Relaxed structures: F-43m LiAlSi(110) on F-43m ZnSe(110)

1 cell of LiAlSi(110) on 1 of ZnSe(110), with [1-10] along [1-10]; the film is strained by −4.5% and −4.5% in the plane and +1.7% along its normal. The learned potential PET-MAD placed the film on the substrate, for up to three pairs of terminations. DFT then relaxed up to 6 Å on each side of the interface, with the rest of the substrate held and the rest of the film rigid, and the same atoms of each slab alone.

The interface (11 Al, 11 Li, 10 Se, 11 Si and 10 Zn atoms), relaxed in r2SCAN+rVV10:
53
Lattice="3.9914 0 0 0 5.6447 0 0 0 56" pbc="T T F"
Se 3.988 4.357 7.162
Zn 1.991 3.236 7.794
Zn 0.001 5.633 9.231
Se 1.995 1.408 9.332
Zn 1.997 2.833 11.33
Se 0.001 4.252 11.287
Zn 0 0 13.3
Se 1.996 1.411 13.3
Zn 1.996 2.822 15.296
Se 0 4.234 15.296
Zn 0 0 17.291
Se 1.996 1.411 17.291
Zn 1.996 2.822 19.287
Se 0 4.234 19.287
Zn 3.988 0.002 21.277
Se 1.992 1.406 21.277
Zn 1.989 2.852 23.24
Se 3.985 4.238 23.263
Se 1.984 1.384 25.236
Zn 3.979 5.508 25.367
Si 3.978 4.095 27.304
Li 1.982 5.553 27.312
Al 1.982 2.728 27.355
Si 1.981 1.28 29.423
Li 3.976 2.737 29.445
Al 3.977 5.479 29.432
Al 1.98 2.68 31.557
Si 3.975 4.111 31.567
Li 1.98 5.564 31.559
Si 1.979 1.288 33.686
Li 3.976 2.73 33.687
Al 3.975 5.496 33.687
Al 1.979 2.674 35.812
Si 3.975 4.11 35.81
Li 1.98 5.552 35.812
Si 1.979 1.288 37.935
Li 3.976 2.73 37.936
Al 3.975 5.496 37.936
Al 1.979 2.674 40.061
Si 3.975 4.11 40.059
Li 1.98 5.552 40.06
Si 1.979 1.288 42.184
Li 3.976 2.73 42.185
Al 3.975 5.496 42.185
Al 1.981 2.677 44.298
Si 3.976 4.117 44.287
Li 1.98 5.559 44.3
Si 1.98 1.243 46.413
Li 3.976 2.697 46.363
Al 3.977 5.437 46.49
Al 1.981 3.067 48.058
Si 3.975 4.186 48.671
Li 1.979 0.138 48.905

The strained slab of F-43m LiAlSi(110) alone (11 Al, 11 Li and 11 Si atoms), relaxed in r2SCAN+rVV10:
33
Lattice="3.9914 0 0 0 5.6447 0 0 0 35.84" pbc="T T F"
Li 1.972 0.134 6.899
Si 3.968 4.184 7.133
Al 1.973 3.046 7.744
Si 1.973 1.226 9.402
Al 3.969 5.427 9.353
Li 3.968 2.68 9.493
Si 3.969 4.098 11.546
Li 1.973 5.549 11.548
Al 1.973 2.66 11.556
Si 1.973 1.268 13.671
Li 3.969 2.71 13.672
Al 3.968 5.477 13.672
Al 1.972 2.654 15.797
Si 3.968 4.09 15.795
Li 1.974 5.533 15.797
Si 1.973 1.268 17.92
Li 3.969 2.71 17.921
Al 3.968 5.477 17.921
Al 1.972 2.654 20.046
Si 3.968 4.09 20.044
Li 1.974 5.533 20.046
Si 1.973 1.268 22.169
Li 3.969 2.71 22.17
Al 3.968 5.477 22.17
Al 1.974 2.657 24.283
Si 3.969 4.097 24.272
Li 1.974 5.539 24.285
Li 3.969 2.678 26.348
Si 1.973 1.223 26.398
Al 3.97 5.417 26.475
Al 1.974 3.048 28.043
Si 3.969 4.167 28.657
Li 1.972 0.118 28.89
